Relaxed structures from a DFT study of B at the Σ3 (112)[1-10] symmetric tilt grain boundary in fcc Cu

They can include metastable forms and reference structures, such as a clean host or a free molecule. Learned potentials proposed many of the starting structures, and made any amorphous part.

A periodic cell (1 B and 231 Cu atoms), relaxed in r2SCAN with the first 20 atoms held:
232
Lattice="5.0567 6.1932 0 -5.0567 6.1932 0 0 0 42.5377" pbc="T T T"
Cu 0 0.061 0.922
Cu -1.264 4.151 0.874
Cu 1.264 4.15 0.874
Cu -2.528 6.254 0.922
Cu 0 6.254 0.922
Cu 2.528 6.254 0.922
Cu -1.264 10.344 0.874
Cu 1.264 10.344 0.874
Cu -2.529 3.63 40.982
Cu 0 3.63 40.982
Cu 2.529 3.63 40.982
Cu 0 9.823 40.982
Cu -3.793 5.758 41.424
Cu -1.264 5.758 41.424
Cu 1.264 5.758 41.424
Cu 3.793 5.758 41.424
Cu -1.264 1.926 42.401
Cu 1.264 1.926 42.401
Cu -1.264 8.119 42.401
Cu 1.264 8.119 42.401
Cu 0.001 2.32 2.03
Cu -2.527 8.513 2.03
Cu 0.001 8.513 2.03
Cu 2.53 8.513 2.029
Cu -3.791 6.556 2.957
Cu -1.263 6.556 2.957
Cu 1.266 6.556 2.958
Cu 3.794 6.556 2.958
Cu -2.526 4.469 3.263
Cu 0.003 4.469 3.263
Cu 2.531 4.469 3.262
Cu 0.003 10.662 3.263
Cu -1.262 2.491 4.223
Cu 1.266 2.491 4.223
Cu -1.262 8.684 4.223
Cu 1.266 8.684 4.223
Cu 0.001 0.426 5.036
Cu -2.527 6.619 5.036
Cu 0.001 6.619 5.036
Cu 2.529 6.62 5.037
Cu -1.264 4.554 5.585
Cu 1.264 4.554 5.583
Cu -1.264 10.747 5.584
Cu 1.264 10.747 5.585
Cu 0 2.509 6.414
Cu -2.529 8.702 6.415
Cu 0 8.702 6.414
Cu 2.528 8.703 6.415
Cu -3.794 6.626 7.172
Cu -1.266 6.626 7.172
Cu 1.262 6.626 7.172
Cu 3.791 6.626 7.172
Cu -2.532 4.562 7.829
Cu -0.003 4.562 7.828
Cu 2.525 4.562 7.828
Cu -0.003 10.755 7.829
Cu -1.267 2.502 8.605
Cu 1.261 2.502 8.605
Cu -1.268 8.695 8.605
Cu 1.261 8.695 8.605
Cu -0.004 0.431 9.343
Cu -2.533 6.624 9.343
Cu -0.005 6.624 9.343
Cu 2.524 6.623 9.341
Cu -1.27 4.559 10.042
Cu 1.259 4.559 10.041
Cu -1.27 10.752 10.041
Cu 1.258 10.752 10.042
Cu -0.005 2.494 10.797
Cu -2.534 8.687 10.797
Cu -0.006 8.687 10.797
Cu 2.523 8.687 10.797
Cu -3.799 6.62 11.528
Cu -1.272 6.62 11.528
Cu 1.257 6.62 11.525
Cu 3.786 6.62 11.525
Cu -2.536 4.552 12.24
Cu -0.008 4.553 12.239
Cu 2.52 4.552 12.239
Cu -0.008 10.746 12.239
Cu -1.272 2.487 12.994
Cu 1.257 2.487 12.995
Cu -1.274 8.68 12.995
Cu 1.255 8.681 12.994
Cu -0.011 0.421 13.713
Cu -2.538 6.613 13.719
Cu -0.008 6.614 13.713
Cu 2.519 6.614 13.711
Cu -1.274 4.546 14.43
Cu 1.255 4.545 14.43
Cu -1.276 10.738 14.43
Cu 1.253 10.74 14.43
Cu -0.009 2.48 15.202
Cu -2.539 8.671 15.206
Cu -0.013 8.674 15.202
Cu 2.518 8.672 15.199
Cu -3.811 6.613 15.901
Cu -1.269 6.613 15.901
Cu 1.255 6.611 15.897
Cu 3.778 6.61 15.897
Cu -2.541 4.538 16.608
Cu -0.011 4.541 16.61
Cu 2.515 4.536 16.612
Cu -0.014 10.733 16.611
Cu -1.275 2.473 17.417
Cu 1.25 2.472 17.437
Cu -1.279 8.666 17.437
Cu 1.246 8.666 17.417
Cu -2.543 6.608 18.044
Cu -0.037 0.42 18.081
Cu 0.008 6.613 18.081
Cu 2.513 6.611 18.072
Cu -1.275 4.521 18.777
Cu 1.247 4.53 18.779
Cu -1.276 10.725 18.779
Cu 1.247 10.714 18.778
Cu -0.006 2.486 19.738
Cu -0.025 8.68 19.736
Cu 2.513 8.684 19.671
Cu -2.544 8.699 19.752
Cu -3.806 6.564 20.145
Cu -1.284 6.564 20.144
Cu 1.302 6.566 20.256
Cu 3.719 6.566 20.258
Cu -1.283 4.07 21.167
Cu 1.282 4.237 21.175
Cu 1.252 10.261 21.168
Cu -1.315 10.431 21.175
Cu -2.544 6.021 22.133
Cu -0.074 6.004 22.122
B 2.508 5.978 22.089
Cu 0.043 12.197 22.122
Cu 1.239 1.968 22.191
Cu -1.267 8.162 22.189
Cu -1.331 1.801 22.328
Cu 1.307 7.991 22.329
Cu -2.543 3.819 23.327
Cu -0.039 3.804 23.313
Cu 2.513 3.897 23.269
Cu 0.01 9.997 23.314
Cu 1.302 5.904 24.024
Cu 3.724 5.905 24.024
Cu -3.808 5.857 24.18
Cu -1.278 5.857 24.18
Cu -0.011 1.733 24.625
Cu -0.014 7.926 24.626
Cu -2.541 7.963 24.554
Cu 2.516 7.961 24.692
Cu -1.271 3.77 25.511
Cu 1.256 3.786 25.459
Cu -1.282 9.979 25.459
Cu 1.245 9.963 25.512
Cu 0.018 5.846 26.228
Cu 2.516 5.847 26.218
Cu -0.043 12.04 26.228
Cu -2.541 5.845 26.27
Cu -1.272 1.708 26.903
Cu 1.256 1.713 26.859
Cu -1.276 7.906 26.86
Cu 1.251 7.901 26.903
Cu -2.539 3.759 27.684
Cu 0 3.762 27.667
Cu 2.518 3.762 27.655
Cu -0.02 9.954 27.667
Cu -3.812 5.826 28.4
Cu -1.264 5.826 28.4
Cu 1.26 5.825 28.403
Cu 3.777 5.825 28.404
Cu -0.004 1.692 29.098
Cu -2.537 7.883 29.084
Cu -0.012 7.884 29.098
Cu 2.52 7.883 29.109
Cu -1.269 3.747 29.855
Cu 1.259 3.747 29.852
Cu -1.275 9.94 29.852
Cu 1.252 9.94 29.855
Cu -2.536 5.809 30.576
Cu -0.005 5.808 30.584
Cu 2.521 5.808 30.588
Cu -0.01 12.001 30.584
Cu -1.269 1.674 31.3
Cu 1.259 1.673 31.295
Cu -1.273 7.866 31.295
Cu 1.256 7.867 31.3
Cu -2.535 3.732 32.043
Cu -0.005 3.732 32.045
Cu 2.522 3.732 32.044
Cu -0.007 9.925 32.044
Cu -3.797 5.79 32.768
Cu -1.27 5.791 32.768
Cu 1.259 5.79 32.773
Cu 3.787 5.79 32.773
Cu -0.004 1.658 33.488
Cu -2.533 7.851 33.487
Cu -0.006 7.851 33.488
Cu 2.524 7.852 33.488
Cu -1.268 3.716 34.24
Cu 1.261 3.716 34.241
Cu -1.269 9.909 34.241
Cu 1.26 9.909 34.24
Cu -2.532 5.774 34.956
Cu -0.004 5.774 34.957
Cu 2.525 5.775 34.959
Cu -0.003 11.968 34.957
Cu -1.267 1.644 35.672
Cu 1.262 1.644 35.673
Cu -1.267 7.837 35.672
Cu 1.261 7.837 35.672
Cu -2.531 3.701 36.447
Cu -0.002 3.701 36.447
Cu 2.526 3.701 36.449
Cu -0.002 9.895 36.447
Cu -3.794 5.756 37.138
Cu -1.266 5.755 37.138
Cu 1.262 5.756 37.139
Cu 3.792 5.756 37.139
Cu -0.001 1.63 37.848
Cu -2.529 7.823 37.848
Cu -0.001 7.823 37.847
Cu 2.528 7.823 37.847
Cu -1.264 3.683 38.677
Cu 1.264 3.684 38.677
Cu -1.264 9.877 38.677
Cu 1.264 9.877 38.676
Cu -2.528 5.733 39.303
Cu 0 5.733 39.303
Cu 2.529 5.733 39.303
Cu 0 11.927 39.303
Cu -1.263 1.614 40.01
Cu 1.265 1.614 40.01
Cu -1.263 7.807 40.01
Cu 1.266 7.807 40.01

A periodic cell (1 B and 232 Cu atoms), relaxed in r2SCAN with the first 20 atoms held:
233
Lattice="5.0567 6.1932 0 -5.0567 6.1932 0 0 0 42.5377" pbc="T T T"
Cu 0 0.061 0.922
Cu -1.264 4.151 0.874
Cu 1.264 4.15 0.874
Cu -2.528 6.254 0.922
Cu 0 6.254 0.922
Cu 2.528 6.254 0.922
Cu -1.264 10.344 0.874
Cu 1.264 10.344 0.874
Cu -2.529 3.63 40.982
Cu 0 3.63 40.982
Cu 2.529 3.63 40.982
Cu 0 9.823 40.982
Cu -3.793 5.758 41.424
Cu -1.264 5.758 41.424
Cu 1.264 5.758 41.424
Cu 3.793 5.758 41.424
Cu -1.264 1.926 42.401
Cu 1.264 1.926 42.401
Cu -1.264 8.119 42.401
Cu 1.264 8.119 42.401
Cu 0.002 2.328 2.019
Cu -2.526 8.521 2.018
Cu 0.002 8.521 2.018
Cu 2.531 8.521 2.018
Cu -3.79 6.58 2.952
Cu -1.262 6.58 2.952
Cu 1.267 6.58 2.951
Cu 3.796 6.58 2.951
Cu -2.523 4.495 3.224
Cu 0.005 4.495 3.225
Cu 2.533 4.495 3.225
Cu 0.004 10.688 3.224
Cu -1.259 2.534 4.197
Cu 1.269 2.534 4.197
Cu -1.26 8.727 4.197
Cu 1.269 8.728 4.196
Cu 0.004 0.486 5.018
Cu -2.524 6.679 5.018
Cu 0.005 6.679 5.017
Cu 2.533 6.679 5.017
Cu -1.26 4.615 5.536
Cu 1.269 4.615 5.536
Cu -1.26 10.808 5.536
Cu 1.268 10.808 5.535
Cu 0.004 2.58 6.377
Cu -2.524 8.774 6.377
Cu 0.005 8.774 6.377
Cu 2.533 8.774 6.377
Cu -3.79 6.703 7.138
Cu -1.26 6.703 7.137
Cu 1.268 6.702 7.137
Cu 3.796 6.702 7.137
Cu -2.526 4.642 7.776
Cu 0.003 4.642 7.775
Cu 2.531 4.642 7.776
Cu 0.003 10.835 7.775
Cu -1.261 2.588 8.555
Cu 1.267 2.589 8.556
Cu -1.261 8.782 8.556
Cu 1.267 8.781 8.556
Cu 0.002 0.521 9.293
Cu -2.526 6.714 9.292
Cu 0.003 6.714 9.292
Cu 2.531 6.714 9.293
Cu -3.791 4.653 9.981
Cu -1.262 4.653 9.98
Cu 1.266 4.654 9.982
Cu 3.795 4.654 9.981
Cu 0.002 2.594 10.738
Cu -2.526 8.787 10.737
Cu 0.002 8.787 10.736
Cu 2.531 8.787 10.735
Cu -3.791 6.723 11.463
Cu -1.261 6.723 11.463
Cu 1.267 6.723 11.465
Cu 3.793 6.724 11.466
Cu -2.526 4.66 12.167
Cu 0.001 4.661 12.171
Cu 2.53 4.661 12.17
Cu 0.001 10.853 12.17
Cu -1.265 2.6 12.925
Cu 1.264 2.599 12.923
Cu -1.261 8.792 12.921
Cu 1.268 8.793 12.92
Cu 0 0.537 13.639
Cu -2.525 6.729 13.635
Cu 0.003 6.73 13.641
Cu 2.528 6.73 13.645
Cu -3.787 4.666 14.347
Cu -1.265 4.667 14.352
Cu 1.264 4.666 14.353
Cu 3.795 4.666 14.35
Cu -0.005 2.604 15.118
Cu -2.526 8.797 15.11
Cu 0.008 8.797 15.111
Cu 2.527 8.796 15.123
Cu -3.79 6.737 15.805
Cu -1.261 6.741 15.812
Cu 1.261 6.735 15.827
Cu 3.791 6.742 15.817
Cu -2.525 4.667 16.53
Cu -0.011 4.673 16.527
Cu 2.536 4.672 16.518
Cu 0.011 10.865 16.515
Cu -1.271 2.616 17.345
Cu 1.259 2.608 17.303
Cu -1.251 8.808 17.308
Cu 1.263 8.791 17.335
Cu -0.003 0.557 17.966
Cu -2.522 6.739 17.964
Cu -0.015 6.753 18.001
Cu 2.525 6.757 17.991
Cu 1.27 4.69 18.645
Cu -1.263 4.672 18.73
Cu 3.812 4.683 18.677
Cu 1.27 10.823 18.684
Cu -2.511 8.837 19.492
Cu 0.003 2.641 19.587
Cu -0.006 8.825 19.62
Cu 2.54 8.822 19.644
Cu -3.795 6.62 20.045
Cu 1.241 6.748 20.127
Cu 3.78 6.705 20.113
Cu -1.292 6.7 20.152
Cu 1.218 4.432 20.994
Cu -1.302 10.446 21.066
Cu 1.275 10.435 21.099
Cu -1.287 4.266 21.153
Cu 1.465 2.231 21.639
Cu 2.529 6.136 22.136
Cu -1.157 8.262 22.15
Cu 0.004 12.262 22.081
Cu -0.017 6.131 22.183
Cu -2.582 6.222 22.204
Cu 1.341 8.238 22.204
Cu -1.151 2.002 22.259
B 0.802 1.379 23.237
Cu 0.086 3.785 23.318
Cu -2.504 3.905 23.312
Cu 2.559 3.901 23.258
Cu 0.02 10.082 23.293
Cu -1.261 5.842 24.218
Cu 1.265 5.862 24.2
Cu 3.791 5.9 24.187
Cu -3.833 5.835 24.267
Cu -2.594 7.96 24.55
Cu -0.037 7.951 24.57
Cu 2.481 7.971 24.618
Cu -0.103 1.772 24.928
Cu 1.27 3.787 25.547
Cu 1.233 9.946 25.529
Cu -1.281 9.965 25.484
Cu -1.307 3.789 25.551
Cu -2.55 5.841 26.327
Cu -0.011 5.844 26.305
Cu 2.522 5.855 26.3
Cu -0.037 12.019 26.362
Cu -1.286 7.908 26.869
Cu 1.229 7.896 26.91
Cu -1.331 1.714 27.013
Cu 1.262 1.706 26.981
Cu -2.569 3.76 27.729
Cu -0.021 3.755 27.714
Cu 2.524 3.76 27.709
Cu -0.027 9.941 27.716
Cu -3.813 5.82 28.483
Cu -1.28 5.824 28.453
Cu 1.249 5.818 28.451
Cu 3.765 5.818 28.485
Cu -2.532 7.882 29.142
Cu -0.022 7.88 29.128
Cu -0.019 1.685 29.163
Cu 2.489 7.881 29.168
Cu -1.284 3.743 29.896
Cu 1.249 3.74 29.893
Cu -1.281 9.935 29.906
Cu 1.239 9.935 29.908
Cu -2.542 5.803 30.634
Cu -0.015 5.804 30.622
Cu 2.506 5.802 30.639
Cu -0.018 11.996 30.645
Cu -1.283 1.67 31.343
Cu 1.253 1.669 31.339
Cu -1.277 7.863 31.337
Cu 1.24 7.863 31.346
Cu -2.544 3.727 32.084
Cu -0.015 3.728 32.079
Cu 2.512 3.727 32.084
Cu -0.016 9.921 32.09
Cu -3.805 5.786 32.812
Cu -1.275 5.787 32.806
Cu 1.248 5.786 32.81
Cu 3.777 5.787 32.814
Cu -0.011 1.655 33.521
Cu -2.54 7.847 33.521
Cu -0.014 7.847 33.526
Cu 2.514 7.848 33.522
Cu -1.275 3.712 34.271
Cu 1.252 3.712 34.27
Cu -1.276 9.906 34.274
Cu 1.253 9.905 34.274
Cu -2.537 5.77 34.984
Cu -0.01 5.77 34.986
Cu 2.517 5.77 34.987
Cu -0.01 11.964 34.988
Cu -1.273 1.64 35.697
Cu 1.256 1.641 35.697
Cu -1.274 7.833 35.7
Cu 1.255 7.833 35.699
Cu -2.536 3.697 36.471
Cu -0.008 3.697 36.47
Cu 2.52 3.698 36.471
Cu -0.007 9.891 36.472
Cu -3.798 5.753 37.156
Cu -1.27 5.752 37.157
Cu 1.258 5.752 37.158
Cu 3.786 5.752 37.158
Cu -0.005 1.626 37.863
Cu -2.534 7.819 37.865
Cu -0.005 7.819 37.864
Cu 2.523 7.819 37.864
Cu -1.268 3.681 38.69
Cu 1.26 3.68 38.69
Cu -1.268 9.874 38.691
Cu 1.261 9.874 38.691
Cu -2.531 5.73 39.312
Cu -0.003 5.73 39.312
Cu 2.525 5.73 39.312
Cu -0.002 11.923 39.311
Cu -1.266 1.611 40.017
Cu 1.262 1.611 40.017
Cu -1.266 7.804 40.018
Cu 1.262 7.804 40.017

A periodic cell (1 B and 231 Cu atoms), relaxed in r2SCAN with the first 20 atoms held:
232
Lattice="5.0567 6.1932 0 -5.0567 6.1932 0 0 0 42.5377" pbc="T T T"
Cu 0 0.061 0.922
Cu -1.264 4.151 0.874
Cu 1.264 4.15 0.874
Cu -2.528 6.254 0.922
Cu 0 6.254 0.922
Cu 2.528 6.254 0.922
Cu -1.264 10.344 0.874
Cu 1.264 10.344 0.874
Cu -2.529 3.63 40.982
Cu 0 3.63 40.982
Cu 2.529 3.63 40.982
Cu 0 9.823 40.982
Cu -3.793 5.758 41.424
Cu -1.264 5.758 41.424
Cu 1.264 5.758 41.424
Cu 3.793 5.758 41.424
Cu -1.264 1.926 42.401
Cu 1.264 1.926 42.401
Cu -1.264 8.119 42.401
Cu 1.264 8.119 42.401
Cu 0.002 2.329 2.029
Cu -2.527 8.523 2.029
Cu 0.001 8.523 2.029
Cu 2.53 8.523 2.029
Cu -3.791 6.58 2.963
Cu -1.263 6.58 2.963
Cu 1.266 6.58 2.963
Cu 3.794 6.58 2.963
Cu -2.525 4.494 3.247
Cu 0.003 4.494 3.247
Cu 2.531 4.494 3.247
Cu 0.003 10.687 3.247
Cu -1.262 2.532 4.22
Cu 1.267 2.532 4.22
Cu -1.262 8.725 4.22
Cu 1.267 8.725 4.221
Cu 0.001 0.481 5.041
Cu -2.527 6.675 5.041
Cu 0.001 6.675 5.041
Cu 2.53 6.675 5.041
Cu -1.263 4.61 5.572
Cu 1.265 4.61 5.572
Cu -1.263 10.803 5.571
Cu 1.265 10.803 5.572
Cu 0 2.575 6.413
Cu -2.528 8.769 6.413
Cu 0 8.769 6.413
Cu 2.529 8.768 6.413
Cu -3.793 6.698 7.174
Cu -1.265 6.698 7.174
Cu 1.263 6.698 7.174
Cu 3.792 6.698 7.174
Cu -2.531 4.638 7.822
Cu -0.002 4.638 7.822
Cu 2.526 4.638 7.822
Cu -0.003 10.831 7.822
Cu -1.267 2.584 8.604
Cu 1.262 2.584 8.604
Cu -1.267 8.777 8.604
Cu 1.262 8.777 8.604
Cu -0.004 0.517 9.343
Cu -2.532 6.711 9.343
Cu -0.004 6.711 9.343
Cu 2.524 6.711 9.343
Cu -3.798 4.65 10.038
Cu -1.269 4.65 10.038
Cu 1.259 4.65 10.038
Cu 3.787 4.65 10.038
Cu -0.005 2.591 10.796
Cu -2.534 8.784 10.796
Cu -0.005 8.784 10.797
Cu 2.523 8.784 10.796
Cu -3.798 6.722 11.528
Cu -1.271 6.722 11.528
Cu 1.258 6.722 11.528
Cu 3.786 6.721 11.526
Cu -2.536 4.659 12.237
Cu -0.007 4.659 12.237
Cu 2.521 4.659 12.237
Cu -0.008 10.852 12.237
Cu -1.272 2.598 12.995
Cu 1.257 2.598 12.995
Cu -1.272 8.791 12.995
Cu 1.256 8.791 12.996
Cu -0.008 0.536 13.715
Cu -2.536 6.73 13.718
Cu -0.01 6.73 13.718
Cu 2.52 6.73 13.715
Cu -3.802 4.666 14.427
Cu -1.274 4.665 14.428
Cu 1.255 4.666 14.427
Cu 3.783 4.665 14.428
Cu -0.01 2.605 15.204
Cu -2.538 8.797 15.204
Cu -0.011 8.797 15.205
Cu 2.518 8.798 15.204
Cu -3.804 6.742 15.902
Cu -1.276 6.739 15.909
Cu 1.254 6.742 15.902
Cu 3.781 6.741 15.899
Cu -2.543 4.673 16.606
Cu -0.01 4.673 16.606
Cu 2.515 4.671 16.605
Cu -0.011 10.865 16.606
Cu -1.277 2.613 17.431
Cu 1.252 2.615 17.435
Cu -1.277 8.8 17.434
Cu 1.252 8.808 17.436
Cu -0.015 0.563 18.072
Cu -2.551 6.758 18.08
Cu -0.004 6.758 18.08
Cu 2.517 6.756 18.072
Cu -3.806 4.679 18.778
Cu -1.277 4.682 18.758
Cu 1.251 4.679 18.777
Cu 3.779 4.672 18.759
Cu -0.015 2.658 19.734
Cu -2.547 8.845 19.741
Cu -0.01 8.845 19.741
Cu 2.513 8.852 19.735
Cu -3.84 6.708 20.222
Cu -1.28 6.723 20.187
Cu 1.28 6.708 20.22
Cu 3.778 6.694 20.204
Cu -1.28 4.391 21.14
Cu -1.28 10.566 21.142
Cu 1.267 4.376 21.176
Cu 1.23 10.571 21.177
Cu -1.278 2.16 22.044
Cu 1.263 2.132 22.137
Cu -1.279 8.334 22.135
Cu 1.237 8.327 22.134
Cu -2.546 6.218 22.232
Cu -0.014 6.219 22.231
Cu 2.571 6.234 22.357
Cu 4.979 6.235 22.361
Cu -2.538 3.876 23.303
Cu -0.02 3.878 23.302
Cu 2.543 3.976 23.328
Cu -0.046 10.169 23.328
Cu -3.764 5.8 24.249
Cu 1.208 5.8 24.249
Cu -1.279 5.823 24.251
B 3.77 5.751 24.252
Cu -0.067 1.601 24.461
Cu 2.574 7.792 24.46
Cu -2.551 7.932 24.462
Cu -0.004 7.932 24.461
Cu -1.279 9.927 25.433
Cu -1.279 3.647 25.468
Cu 1.215 3.632 25.468
Cu 1.285 9.825 25.469
Cu 2.564 5.754 26.173
Cu -0.065 11.948 26.172
Cu -2.542 5.722 26.311
Cu -0.015 5.723 26.31
Cu 1.245 1.588 26.811
Cu -1.276 7.82 26.774
Cu 1.26 7.782 26.811
Cu -1.276 1.623 26.853
Cu 2.516 3.658 27.623
Cu -0.012 9.851 27.622
Cu -2.541 3.645 27.666
Cu -0.011 3.646 27.665
Cu -3.829 5.725 28.385
Cu -1.276 5.728 28.422
Cu 1.279 5.726 28.384
Cu 3.781 5.726 28.374
Cu -2.538 7.79 29.042
Cu -0.009 7.79 29.042
Cu -0.009 1.593 29.072
Cu 2.518 7.786 29.072
Cu -1.273 3.653 29.847
Cu 1.262 3.654 29.832
Cu -1.273 9.848 29.822
Cu 1.248 9.847 29.832
Cu -2.545 5.724 30.567
Cu 0 5.724 30.566
Cu 2.525 5.722 30.567
Cu -0.013 11.915 30.568
Cu -1.271 1.592 31.279
Cu 1.259 1.594 31.271
Cu -1.271 7.787 31.26
Cu 1.255 7.787 31.271
Cu -2.538 3.657 32.028
Cu -0.005 3.657 32.027
Cu 2.524 3.657 32.025
Cu -0.01 9.85 32.025
Cu -1.27 5.723 32.75
Cu -3.801 5.723 32.756
Cu 1.26 5.722 32.756
Cu 3.786 5.722 32.759
Cu -0.004 1.596 33.472
Cu -2.533 7.789 33.468
Cu -0.007 7.789 33.468
Cu 2.522 7.789 33.472
Cu -1.269 3.66 34.225
Cu 1.26 3.66 34.227
Cu -1.269 9.853 34.226
Cu 1.259 9.853 34.226
Cu -2.532 5.724 34.943
Cu -0.005 5.724 34.943
Cu 2.525 5.723 34.947
Cu -0.004 11.917 34.947
Cu -1.267 1.598 35.661
Cu 1.262 1.598 35.661
Cu -1.267 7.791 35.661
Cu 1.26 7.791 35.661
Cu -2.531 3.662 36.437
Cu -0.003 3.662 36.437
Cu 2.526 3.662 36.437
Cu -0.003 9.855 36.437
Cu -3.794 5.722 37.13
Cu -1.266 5.722 37.13
Cu 1.262 5.722 37.13
Cu 3.791 5.722 37.132
Cu -0.001 1.602 37.842
Cu -2.529 7.795 37.842
Cu -0.001 7.795 37.842
Cu 2.527 7.795 37.841
Cu -1.265 3.663 38.669
Cu 1.264 3.663 38.669
Cu -1.264 9.857 38.669
Cu 1.264 9.857 38.669
Cu -2.528 5.716 39.3
Cu 0 5.716 39.3
Cu 2.528 5.717 39.301
Cu 0 11.91 39.301
Cu -1.263 1.605 40.008
Cu 1.265 1.605 40.008
Cu -1.263 7.798 40.008
Cu 1.266 7.799 40.008
